Relaxed structures from a DFT study of HCN adsorbed on Ni(111)

They can include metastable forms and reference structures, such as a clean host or a free molecule. Learned potentials proposed many of the starting structures, and made any amorphous part.

A slab (CHNNi64, net moment 38.6 μB), relaxed in rev-vdW-DF2 with the first 32 atoms held:
67
Lattice="9.8909 0 0 -4.9455 8.5658 0 0 0 22.5" pbc="T T F"
Ni 0 0 6
Ni 2.473 0 6
Ni 4.946 0 6
Ni 7.418 0 6
Ni -1.236 2.141 6
Ni 1.236 2.141 6
Ni 3.709 2.141 6
Ni 6.182 2.141 6
Ni -2.473 4.283 6
Ni 0 4.283 6
Ni 2.473 4.283 6
Ni 4.946 4.283 6
Ni -3.709 6.424 6
Ni -1.236 6.424 6
Ni 1.236 6.424 6
Ni 3.709 6.424 6
Ni 0 1.428 8.019
Ni 2.473 1.428 8.019
Ni 4.946 1.428 8.019
Ni 7.418 1.428 8.019
Ni -1.236 3.569 8.019
Ni 1.236 3.569 8.019
Ni 3.709 3.569 8.019
Ni 6.182 3.569 8.019
Ni -2.473 5.71 8.019
Ni 0 5.71 8.019
Ni 2.473 5.71 8.019
Ni 4.946 5.71 8.019
Ni -3.709 7.852 8.019
Ni -1.236 7.852 8.019
Ni 1.236 7.852 8.019
Ni 3.709 7.852 8.019
Ni 3.706 0.708 10.023
Ni 6.188 0.713 10.032
Ni 8.657 0.71 10.039
Ni 2.47 2.849 10.023
Ni 4.944 2.849 10.018
Ni 0.009 2.857 10.028
Ni 7.422 2.853 10.025
Ni -1.224 4.998 10.031
Ni 1.251 5.011 10.043
Ni 3.718 4.996 10.032
Ni 6.188 4.993 10.024
Ni -2.461 7.136 10.028
Ni 0.022 7.135 10.044
Ni 2.484 7.139 10.026
Ni 4.95 7.134 10.041
Ni 1.212 0.694 10.069
Ni 4.911 0.02 12.017
Ni 1.24 2.14 12.028
Ni 3.708 2.135 12.022
Ni -1.225 2.195 12.011
Ni 6.171 2.169 12.016
Ni 2.479 4.233 12.018
Ni -2.451 4.287 12.027
Ni 0.023 4.298 12.031
Ni 4.974 4.251 12.015
Ni -3.648 6.395 12.012
Ni -1.205 6.424 12.032
Ni -2.465 8.558 12.028
Ni 0.023 0.005 12.146
Ni 7.352 0.081 12.064
Ni 3.751 6.316 12.067
Ni 1.278 6.44 12.129
N 3.687 7.832 13.287
C 2.554 7.181 13.466
H 2.16 6.955 14.47

A slab (CHNNi64, net moment 38.8 μB), relaxed in rev-vdW-DF2 with the first 32 atoms held:
67
Lattice="9.8909 0 0 -4.9455 8.5658 0 0 0 22.5" pbc="T T F"
Ni 0 0 6
Ni 2.473 0 6
Ni 4.946 0 6
Ni 7.418 0 6
Ni -1.236 2.141 6
Ni 1.236 2.141 6
Ni 3.709 2.141 6
Ni 6.182 2.141 6
Ni -2.473 4.283 6
Ni 0 4.283 6
Ni 2.473 4.283 6
Ni 4.946 4.283 6
Ni -3.709 6.424 6
Ni -1.236 6.424 6
Ni 1.236 6.424 6
Ni 3.709 6.424 6
Ni 0 1.428 8.019
Ni 2.473 1.428 8.019
Ni 4.946 1.428 8.019
Ni 7.418 1.428 8.019
Ni -1.236 3.569 8.019
Ni 1.236 3.569 8.019
Ni 3.709 3.569 8.019
Ni 6.182 3.569 8.019
Ni -2.473 5.71 8.019
Ni 0 5.71 8.019
Ni 2.473 5.71 8.019
Ni 4.946 5.71 8.019
Ni -3.709 7.852 8.019
Ni -1.236 7.852 8.019
Ni 1.236 7.852 8.019
Ni 3.709 7.852 8.019
Ni 6.184 0.721 10.022
Ni 8.66 0.721 10.022
Ni 0.008 2.848 10.027
Ni 2.478 2.848 10.028
Ni 4.948 2.849 10.027
Ni 7.423 2.877 10.043
Ni -1.23 4.993 10.037
Ni 1.243 4.995 10.025
Ni 3.714 4.995 10.025
Ni 6.186 4.994 10.035
Ni -2.468 7.129 10.027
Ni 0.004 7.131 10.034
Ni 2.477 7.145 10.02
Ni 4.951 7.132 10.035
Ni 1.254 0.699 10.053
Ni 3.699 0.697 10.053
Ni 5 0.024 12.012
Ni 7.424 0.014 12.021
Ni 9.849 0.027 12.012
Ni 1.247 2.131 12.026
Ni 3.714 2.131 12.026
Ni -1.235 2.162 12.026
Ni 6.193 2.161 12.025
Ni 0.048 4.253 12.018
Ni 2.481 4.269 12.029
Ni 4.913 4.254 12.018
Ni 1.28 6.419 12.017
Ni 3.679 6.424 12.017
Ni -2.465 4.312 12.125
Ni -1.116 6.408 12.078
Ni 6.078 6.41 12.076
Ni -2.465 8.552 12.149
N -2.464 7.081 13.312
C -2.468 5.772 13.47
H -2.476 5.306 14.468
